Relaxed structures: Ba3Mg2As4

Hydrostatic pressure was applied to Ba3Mg2As4. The atoms and the lattice relaxed at each pressure.

Ba3Mg2As4 (C2/m), relaxed in SOGGA (VASP):
{"group": "C2/m", "cell": {"a": 16.903, "b": 4.527, "c": 7.2, "beta": 111.95}, "sites": [["As", "4i", 0.0106, 0.5, 0.6798], ["As", "4i", 0.2071, 0, 0.187], ["Ba", "2a", 0, 0, 0], ["Ba", "4i", 0.1407, 0, 0.5691], ["Mg", "4i", 0.175, 0.5, 0.9759]]}

Ba3Mg2As4 (C2/m), at 1.5 GPa, relaxed in r2SCAN (our DFT code):
{"group": "C2/m", "cell": {"a": 17.025, "b": 4.537, "c": 7.248, "beta": 112.27}, "sites": [["As", "4i", 0.0126, 0.5, 0.68], ["As", "4i", 0.2071, 0, 0.1828], ["Ba", "2a", 0, 0, 0], ["Ba", "4i", 0.1406, 0, 0.5644], ["Mg", "4i", 0.1761, 0.5, 0.9749]]}

Ba3Mg2As4 (C2/m), at 1.5 GPa, relaxed in PBEsol (our DFT code):
{"group": "C2/m", "cell": {"a": 16.78, "b": 4.495, "c": 7.142, "beta": 111.92}, "sites": [["As", "4i", 0.0105, 0.5, 0.6804], ["As", "4i", 0.2074, 0, 0.1879], ["Ba", "2a", 0, 0, 0], ["Ba", "4i", 0.141, 0, 0.5683], ["Mg", "4i", 0.1747, 0.5, 0.9763]]}

Ba3Mg2As4 (C2/m), at 1.5 GPa, relaxed in SOGGA (VASP):
{"group": "C2/m", "cell": {"a": 16.718, "b": 4.489, "c": 7.106, "beta": 111.86}, "sites": [["As", "4i", 0.0099, 0.5, 0.6805], ["As", "4i", 0.2075, 0, 0.189], ["Ba", "2a", 0, 0, 0], ["Ba", "4i", 0.1409, 0, 0.5698], ["Mg", "4i", 0.1743, 0.5, 0.9767]]}

Ba3Mg2As4 (C2/m), at 3 GPa, relaxed in r2SCAN (our DFT code):
{"group": "C2/m", "cell": {"a": 16.864, "b": 4.499, "c": 7.167, "beta": 112.23}, "sites": [["As", "4i", 0.0122, 0.5, 0.6806], ["As", "4i", 0.2074, 0, 0.1843], ["Ba", "2a", 0, 0, 0], ["Ba", "4i", 0.1409, 0, 0.5649], ["Mg", "4i", 0.1755, 0.5, 0.9754]]}

Ba3Mg2As4 (C2/m), at 3 GPa, relaxed in PBEsol (our DFT code):
{"group": "C2/m", "cell": {"a": 16.614, "b": 4.463, "c": 7.058, "beta": 111.85}, "sites": [["As", "4i", 0.0099, 0.5, 0.681], ["As", "4i", 0.2078, 0, 0.1894], ["Ba", "2a", 0, 0, 0], ["Ba", "4i", 0.1412, 0, 0.5692], ["Mg", "4i", 0.174, 0.5, 0.977]]}

Ba3Mg2As4 (C2/m), at 3 GPa, relaxed in SOGGA (VASP):
{"group": "C2/m", "cell": {"a": 16.552, "b": 4.459, "c": 7.022, "beta": 111.78}, "sites": [["As", "4i", 0.0093, 0.5, 0.6812], ["As", "4i", 0.2079, 0, 0.1905], ["Ba", "2a", 0, 0, 0], ["Ba", "4i", 0.1411, 0, 0.5707], ["Mg", "4i", 0.1737, 0.5, 0.9777]]}

Ba3Mg2As4 (C2/m), at 4.5 GPa, relaxed in r2SCAN (our DFT code):
{"group": "C2/m", "cell": {"a": 16.72, "b": 4.466, "c": 7.094, "beta": 112.17}, "sites": [["As", "4i", 0.0117, 0.5, 0.6811], ["As", "4i", 0.2076, 0, 0.1856], ["Ba", "2a", 0, 0, 0], ["Ba", "4i", 0.1412, 0, 0.5654], ["Mg", "4i", 0.1749, 0.5, 0.9759]]}

Ba3Mg2As4 (C2/m), at 4.5 GPa, relaxed in PBEsol (our DFT code):
{"group": "C2/m", "cell": {"a": 16.463, "b": 4.435, "c": 6.981, "beta": 111.76}, "sites": [["As", "4i", 0.0093, 0.5, 0.6815], ["As", "4i", 0.2081, 0, 0.1907], ["Ba", "2a", 0, 0, 0], ["Ba", "4i", 0.1413, 0, 0.5702], ["Mg", "4i", 0.1734, 0.5, 0.9779]]}

Ba3Mg2As4 (C2/m), at 4.5 GPa, relaxed in SOGGA (VASP):
{"group": "C2/m", "cell": {"a": 16.4, "b": 4.434, "c": 6.944, "beta": 111.69}, "sites": [["As", "4i", 0.0086, 0.5, 0.6817], ["As", "4i", 0.2083, 0, 0.1918], ["Ba", "2a", 0, 0, 0], ["Ba", "4i", 0.1412, 0, 0.5718], ["Mg", "4i", 0.173, 0.5, 0.9787]]}

Ba3Mg2As4 (C2/m), at 6 GPa, relaxed in r2SCAN (our DFT code):
{"group": "C2/m", "cell": {"a": 16.587, "b": 4.437, "c": 7.028, "beta": 112.12}, "sites": [["As", "4i", 0.0113, 0.5, 0.6816], ["As", "4i", 0.2079, 0, 0.1867], ["Ba", "2a", 0, 0, 0], ["Ba", "4i", 0.1413, 0, 0.5661], ["Mg", "4i", 0.1744, 0.5, 0.9765]]}

Ba3Mg2As4 (C2/m), at 6 GPa, relaxed in PBEsol (our DFT code):
{"group": "C2/m", "cell": {"a": 16.322, "b": 4.413, "c": 6.909, "beta": 111.69}, "sites": [["As", "4i", 0.0086, 0.5, 0.682], ["As", "4i", 0.2084, 0, 0.1918], ["Ba", "2a", 0, 0, 0], ["Ba", "4i", 0.1414, 0, 0.5714], ["Mg", "4i", 0.1728, 0.5, 0.9788]]}

Ba3Mg2As4 (C2/m), at 6 GPa, relaxed in SOGGA (VASP):
{"group": "C2/m", "cell": {"a": 16.257, "b": 4.415, "c": 6.869, "beta": 111.59}, "sites": [["As", "4i", 0.0079, 0.5, 0.6822], ["As", "4i", 0.2087, 0, 0.193], ["Ba", "2a", 0, 0, 0], ["Ba", "4i", 0.1412, 0, 0.5731], ["Mg", "4i", 0.1724, 0.5, 0.9798]]}
